Relaxed point defects in AsS2 (P21)

Each is one defect in a periodic cell, named by the atoms that it adds and removes. Nearby atoms may have rearranged, and its site needn't be the most stable one. Unless it was free, the lattice is the bulk crystal's, which may come from another functional.

Fe in place of one As atom (As23FeS48, charge +1, atomic moments summing to 3.7 μB), loosely relaxed in r2SCAN+rVV10:
72
Lattice="0 -10.0069 0 -9.3776 0 7.586 -12.0844 0 -7.638" pbc="T T T"
As -11.677 -4.694 -6.487
S -11.756 -7.001 -6.365
S -10.69 -9.833 -5.932
S -9.792 -1.644 -5.775
S -8.558 -7.03 -5.127
S -14.576 -5.189 -5.123
S -13.235 -2.064 -5.061
As -12.751 -9.91 -4.805
S -10.883 -4.447 -4.4
Fe -10.601 -6.629 -4.067
As -16.167 -2.075 -3.605
As -9.027 -1.952 -3.595
S -15.647 -9.91 -3.371
S -8.423 -9.839 -3.296
As -13.649 -4.881 -3.025
S -12.803 -7.014 -2.87
As -6.591 -5.078 -2.886
S -11.89 -0.107 -2.653
S -6.078 -7.214 -2.585
S -4.677 -0.279 -2.621
S -18.168 -2.101 -2.429
S -3.865 -2.138 -2.414
S -11.033 -1.933 -2.403
S -9.493 -6.858 -2.014
S -16.469 -6.882 -1.928
S -8.704 -5.018 -1.826
S -15.586 -5.047 -1.747
As -14.74 -9.855 -1.258
As -7.535 -9.924 -1.171
S -14.43 -2.07 -0.908
S -7.291 -2.148 -0.881
As -12.013 -7.063 -0.558
As -5.143 -7.192 -0.457
As -19.277 -7.028 -0.33
S -4.886 -4.96 -0.181
S -11.845 -4.854 -0.206
S -19.122 -4.786 -0.176
S -16.611 -9.883 0.107
S -2.365 -9.889 0.12
S -9.425 -9.931 0.175
As -16.354 -2.1 0.4
As -9.198 -2.151 0.476
As -2.126 -2.094 0.464
S -13.989 -7.137 0.649
S -7.07 -7.121 0.849
As -13.771 -4.912 1.078
As -6.74 -4.911 1.21
S -12.828 -0.025 1.619
S -5.73 -9.994 1.669
S -12.002 -1.877 1.836
S -4.883 -1.834 1.86
S -10.419 -7.168 2.396
S -3.255 -7.072 2.358
S -15.437 -2.131 2.523
S -16.878 -5.323 2.573
S -8.266 -2.156 2.588
S -9.594 -5.32 2.657
As -14.847 -9.998 2.808
As -7.745 -10.001 2.868
S -13.017 -4.982 3.244
S -5.863 -4.946 3.341
As -12.467 -7.147 3.502
As -5.253 -7.091 3.561
As -11.221 -2.124 4.019
S -10.688 -9.964 4.249
As -8.855 -5.011 4.831
S -6.93 -0.254 5.026
S -8.261 -7.141 5.255
S -11.729 -6.897 5.7
S -10.908 -5.045 5.951
As -9.831 -9.903 6.382
S -9.558 -2.115 6.756

Fe in place of one As atom (As23FeS48, charge -2, atomic moments summing to 4.4 μB), loosely relaxed in r2SCAN+rVV10:
72
Lattice="0 -10.0069 0 -9.3776 0 7.586 -12.0844 0 -7.638" pbc="T T T"
S -11.885 -7.097 -6.82
As -11.581 -4.9 -6.418
S -10.663 -9.984 -5.929
S -9.85 -1.839 -5.724
S -8.229 -7.056 -5.11
S -13.255 -2.1 -5.06
S -14.383 -5.266 -5.03
As -12.697 -9.955 -4.766
S -10.775 -4.914 -4.253
As -10.225 -7.073 -3.94
As -16.184 -2.029 -3.603
As -9.061 -2.084 -3.54
S -15.649 -9.87 -3.348
S -8.512 -9.931 -3.3
As -13.533 -5.046 -2.823
As -6.491 -4.968 -2.717
S -4.763 -0.277 -2.604
S -11.902 -0.232 -2.602
S -6.014 -7.126 -2.537
S -12.99 -7.166 -2.444
S -11.085 -2.089 -2.393
S -3.915 -2.126 -2.419
S -18.205 -2.037 -2.447
S -16.467 -6.815 -1.917
S -9.452 -6.808 -1.758
S -15.646 -4.962 -1.755
S -8.582 -4.982 -1.545
As -7.591 -9.895 -1.183
As -14.817 -9.821 -1.2
S -14.524 -2.045 -0.901
S -7.279 -2.108 -0.823
As -19.262 -7.114 -0.468
As -4.956 -6.98 -0.447
S -4.699 -4.834 -0.283
Fe -12.378 -6.8 -0.202
S -12.251 -4.545 -0.169
S -19.01 -4.903 -0.09
S -16.713 -9.903 0.139
S -9.476 -9.94 0.148
S -2.377 -9.906 0.127
As -16.436 -2.126 0.407
As -2.094 -2.117 0.444
As -9.194 -2.146 0.505
S -14.423 -7.026 0.841
S -6.89 -7.117 0.9
As -14.084 -4.816 1.158
As -6.943 -4.91 1.4
S -11.033 -7.407 1.494
S -13.04 -0.008 1.646
S -5.708 -9.923 1.661
S -12.139 -1.83 1.825
S -4.907 -1.787 1.865
S -3.159 -7.094 2.388
S -9.061 -5.18 2.537
S -15.568 -2.154 2.558
S -8.29 -2.044 2.624
S -16.817 -5.197 2.743
As -7.743 -9.889 2.82
As -15.012 -0.001 2.847
As -12.534 -7.137 3.149
S -13.028 -4.919 3.191
S -5.644 -4.855 3.308
As -5.182 -7.035 3.538
As -11.297 -2.073 3.967
S -10.771 -9.906 4.219
As -8.52 -4.9 4.68
S -7.986 -7.09 5.037
S -6.937 -0.176 4.992
S -11.372 -6.935 5.211
S -10.686 -5.061 5.579
As -9.887 -9.848 6.335
S -9.564 -2.064 6.696

Fe in place of one As atom (As23FeS48, atomic moments summing to 4.4 μB), loosely relaxed in r2SCAN+rVV10:
72
Lattice="0 -10.0069 0 -9.3776 0 7.586 -12.0844 0 -7.638" pbc="T T T"
S -12.028 -7.404 -6.718
Fe -11.952 -5.278 -6.056
S -10.557 -0.008 -5.996
S -9.727 -1.862 -5.752
S -8.274 -7.066 -5.172
S -13.161 -2.199 -5.152
S -14.321 -5.125 -5.096
As -12.584 -0.041 -4.858
S -10.802 -4.975 -4.128
As -10.224 -7.119 -3.897
As -8.961 -2.087 -3.58
As -16.145 -2.044 -3.644
S -15.576 -9.893 -3.406
S -8.437 -9.925 -3.343
As -6.597 -4.949 -2.862
As -13.52 -4.929 -2.81
S -11.836 -0.281 -2.672
S -13.15 -7.13 -2.615
S -6.033 -7.101 -2.623
S -4.704 -0.22 -2.647
S -18.151 -2.055 -2.467
S -10.987 -2.119 -2.438
S -16.472 -6.757 -1.956
S -15.638 -4.908 -1.753
S -9.352 -6.871 -1.737
S -8.578 -4.99 -1.603
As -14.724 -9.878 -1.269
As -7.569 -9.872 -1.212
S -14.412 -2.083 -0.924
S -7.256 -2.081 -0.856
As -12.274 -7.15 -0.476
As -5.099 -7.114 -0.51
As -19.56 -6.868 -0.395
S -12.029 -4.911 -0.217
S -4.811 -4.895 -0.202
S -19.775 -4.658 -0.043
S -16.606 -9.904 0.08
S -9.461 -9.902 0.118
S -2.332 -9.905 0.13
As -16.349 -2.121 0.386
As -2.069 -2.123 0.385
As -9.181 -2.111 0.453
S -14.231 -7.094 0.792
S -6.989 -7.066 0.859
As -13.928 -4.875 1.131
As -6.666 -4.849 1.179
S -12.873 -9.953 1.598
S -5.69 -9.942 1.634
S -12.018 -1.789 1.788
S -4.863 -1.791 1.824
S -10.449 -7.032 2.346
S -3.089 -6.986 2.308
S -15.411 -2.12 2.505
S -16.839 -5.199 2.582
S -9.632 -5.173 2.583
S -8.258 -2.081 2.572
As -14.896 -9.968 2.782
As -7.703 -9.934 2.831
S -13.043 -4.885 3.247
S -5.73 -4.863 3.283
As -12.48 -7.046 3.478
As -5.102 -6.999 3.512
As -11.233 -2.032 3.967
S -10.714 -9.873 4.214
As -8.886 -4.9 4.772
S -6.883 -0.193 4.981
S -8.301 -7.027 5.072
S -13.242 -2.068 5.138
S -11.717 -6.806 5.668
S -10.936 -4.942 5.912
As -9.837 -9.853 6.34
S -9.533 -2.068 6.655

Fe in place of one As atom (As23FeS48, charge -4, atomic moments summing to 4.4 μB), loosely relaxed in r2SCAN+rVV10:
72
Lattice="0 -10.0069 0 -9.3776 0 7.586 -12.0844 0 -7.638" pbc="T T T"
S -11.979 -7.107 -6.842
As -11.654 -4.928 -6.358
S -10.688 -0.013 -5.985
S -9.868 -1.871 -5.744
S -13.268 -2.108 -5.113
S -14.488 -5.229 -5.036
As -12.705 -9.963 -4.808
S -8.301 -7.039 -4.762
S -7.567 -5.161 -4.546
S -10.918 -4.968 -4.19
As -10.457 -7.185 -3.782
As -16.185 -2.085 -3.609
As -9.059 -2.074 -3.535
S -15.663 -9.91 -3.363
S -8.6 -9.893 -3.388
As -13.649 -5.063 -2.819
S -11.936 -0.24 -2.642
S -4.722 -0.222 -2.641
S -13.21 -7.183 -2.516
S -5.888 -7.027 -2.455
As -6.412 -4.825 -2.485
S -18.231 -2.077 -2.496
S -11.117 -2.095 -2.435
S -16.506 -6.875 -1.783
S -10.019 -7.144 -1.613
S -15.718 -5.013 -1.623
As -14.852 -9.819 -1.215
As -7.81 -9.604 -1.239
S -8.128 -4.715 -1.021
S -7.312 -1.844 -1.009
S -14.54 -2.052 -0.891
As -19.316 -7.119 -0.439
As -4.797 -6.991 -0.426
Fe -12.062 -6.816 -0.389
S -4.534 -4.828 -0.204
S -12.205 -4.553 -0.196
S -19.045 -4.929 -0.013
S -16.745 -9.92 0.128
S -9.603 -9.941 0.087
S -2.356 -9.915 0.071
As -9.125 -2.173 0.304
As -16.437 -2.142 0.427
As -2.07 -2.131 0.381
S -14.225 -7.101 0.815
S -6.703 -7.134 0.939
As -14.03 -4.893 1.115
As -6.85 -4.876 1.203
S -13.038 -9.998 1.599
S -5.644 -9.954 1.634
S -10.954 -7.431 1.562
S -12.159 -1.825 1.78
S -4.868 -1.831 1.84
S -3.197 -7.086 2.443
S -8.982 -5.178 2.432
S -8.261 -2.081 2.485
S -15.565 -2.122 2.567
As -7.717 -9.933 2.717
As -14.998 -9.968 2.826
As -12.512 -7.136 3.119
S -12.969 -4.914 3.152
S -5.636 -4.873 3.444
As -5.24 -7.01 3.611
As -11.285 -2.081 3.902
S -10.731 -9.913 4.156
As -8.415 -4.903 4.568
S -6.944 -0.21 4.916
S -7.981 -7.107 5.041
S -13.267 -2.082 5.123
S -11.346 -6.918 5.211
S -10.601 -5.054 5.514
As -9.868 -9.842 6.275
S -9.54 -2.062 6.639

Fe in place of one As atom (As23FeS48, charge +3, atomic moments summing to 3.6 μB), loosely relaxed in r2SCAN+rVV10:
72
Lattice="0 -10.0069 0 -9.3776 0 7.586 -12.0844 0 -7.638" pbc="T T T"
As -11.671 -4.721 -6.567
S -11.749 -7.007 -6.363
S -10.684 -9.88 -5.935
S -9.751 -1.659 -5.759
S -8.573 -6.936 -5.163
S -14.576 -5.195 -5.142
S -13.239 -2.131 -5.071
As -12.728 -9.998 -4.766
S -10.841 -4.461 -4.441
Fe -10.63 -6.615 -4.14
As -16.207 -2.075 -3.571
As -8.936 -1.926 -3.58
S -15.646 -9.921 -3.374
S -8.449 -9.79 -3.271
As -13.676 -4.942 -3.029
S -12.794 -7.054 -2.879
As -6.541 -5.035 -2.881
S -6.136 -7.199 -2.599
S -4.673 -0.27 -2.607
S -11.89 -0.235 -2.605
S -18.212 -2.081 -2.391
S -3.885 -2.121 -2.379
S -10.979 -2.031 -2.413
S -9.577 -6.658 -2.076
S -16.49 -6.901 -1.941
S -8.663 -4.904 -1.813
S -15.611 -5.067 -1.747
As -14.729 -9.847 -1.266
As -7.553 -9.905 -1.142
S -14.411 -2.062 -0.905
S -7.271 -2.126 -0.871
As -5.187 -7.187 -0.474
As -12.023 -7.07 -0.537
As -19.264 -7.037 -0.406
S -4.916 -4.96 -0.192
S -11.887 -4.866 -0.195
S -19.121 -4.794 -0.21
S -16.582 -9.88 0.116
S -2.353 -9.87 0.149
S -9.445 -9.942 0.188
As -16.326 -2.098 0.402
As -2.134 -2.083 0.45
As -9.172 -2.16 0.497
S -13.991 -7.155 0.66
S -7.107 -7.134 0.836
As -13.801 -4.927 1.093
As -6.764 -4.93 1.202
S -12.769 -0.05 1.619
S -5.697 -10.002 1.681
S -12 -1.915 1.854
S -4.908 -1.852 1.87
S -3.265 -7.071 2.339
S -10.427 -7.159 2.407
S -15.418 -2.124 2.534
S -16.842 -5.276 2.564
S -9.626 -5.299 2.648
S -8.232 -2.157 2.611
As -14.804 -9.999 2.783
As -7.737 -9.998 2.881
S -13.039 -4.981 3.261
S -5.874 -4.955 3.327
As -12.457 -7.136 3.533
As -5.261 -7.102 3.532
As -11.23 -2.114 4.048
S -10.704 -9.95 4.258
As -8.852 -5.007 4.81
S -6.919 -0.224 5.046
S -8.267 -7.152 5.221
S -11.723 -6.891 5.733
S -10.891 -5.041 5.968
As -9.841 -9.888 6.386
S -9.559 -2.106 6.762

Fe in place of one As atom (As23FeS48, charge +2, atomic moments summing to 3 μB), loosely relaxed in r2SCAN+rVV10:
72
Lattice="0 -10.0069 0 -9.3776 0 7.586 -12.0844 0 -7.638" pbc="T T T"
As -11.671 -4.722 -6.558
S -11.757 -7.008 -6.362
S -10.689 -9.876 -5.94
S -9.749 -1.649 -5.763
S -8.563 -6.962 -5.152
S -14.592 -5.217 -5.129
S -13.24 -2.136 -5.075
As -12.745 -0.001 -4.777
S -10.844 -4.444 -4.438
Fe -10.636 -6.61 -4.134
As -16.17 -2.087 -3.609
As -8.926 -1.919 -3.585
S -15.624 -9.927 -3.378
S -8.445 -9.785 -3.282
As -13.684 -4.926 -3.027
S -12.804 -7.041 -2.866
As -6.533 -5.029 -2.875
S -6.132 -7.191 -2.595
S -4.68 -0.256 -2.617
S -11.891 -0.224 -2.613
S -18.164 -2.102 -2.421
S -3.872 -2.116 -2.396
S -10.976 -2.015 -2.415
S -9.567 -6.683 -2.059
S -16.515 -6.906 -1.933
S -8.665 -4.914 -1.817
S -15.609 -5.081 -1.742
As -14.723 -9.869 -1.261
As -7.543 -9.897 -1.144
S -14.412 -2.083 -0.903
S -7.276 -2.119 -0.882
As -5.189 -7.186 -0.461
As -12.032 -7.064 -0.515
As -19.26 -7.039 -0.405
S -4.899 -4.96 -0.188
S -11.887 -4.86 -0.179
S -19.122 -4.795 -0.211
S -16.589 -9.885 0.1
S -9.437 -9.926 0.183
S -2.353 -9.895 0.153
As -16.328 -2.1 0.4
As -2.145 -2.111 0.434
As -9.187 -2.146 0.486
S -13.997 -7.141 0.681
S -7.111 -7.117 0.839
As -13.798 -4.911 1.122
As -6.749 -4.912 1.205
S -12.806 -0.019 1.62
S -5.722 -9.996 1.673
S -11.995 -1.877 1.843
S -4.887 -1.842 1.858
S -10.429 -7.161 2.412
S -3.287 -7.092 2.35
S -15.426 -2.124 2.533
S -16.846 -5.287 2.575
S -9.62 -5.302 2.643
S -8.257 -2.151 2.592
As -14.828 -9.989 2.798
As -7.734 -9.997 2.875
S -13.019 -4.982 3.277
S -5.866 -4.954 3.335
As -12.46 -7.149 3.539
As -5.291 -7.112 3.542
As -11.23 -2.108 4.034
S -10.685 -9.951 4.263
As -8.85 -5.006 4.805
S -6.92 -0.256 5.033
S -8.257 -7.148 5.221
S -11.715 -6.894 5.737
S -10.882 -5.042 5.968
As -9.833 -9.895 6.391
S -9.563 -2.113 6.754
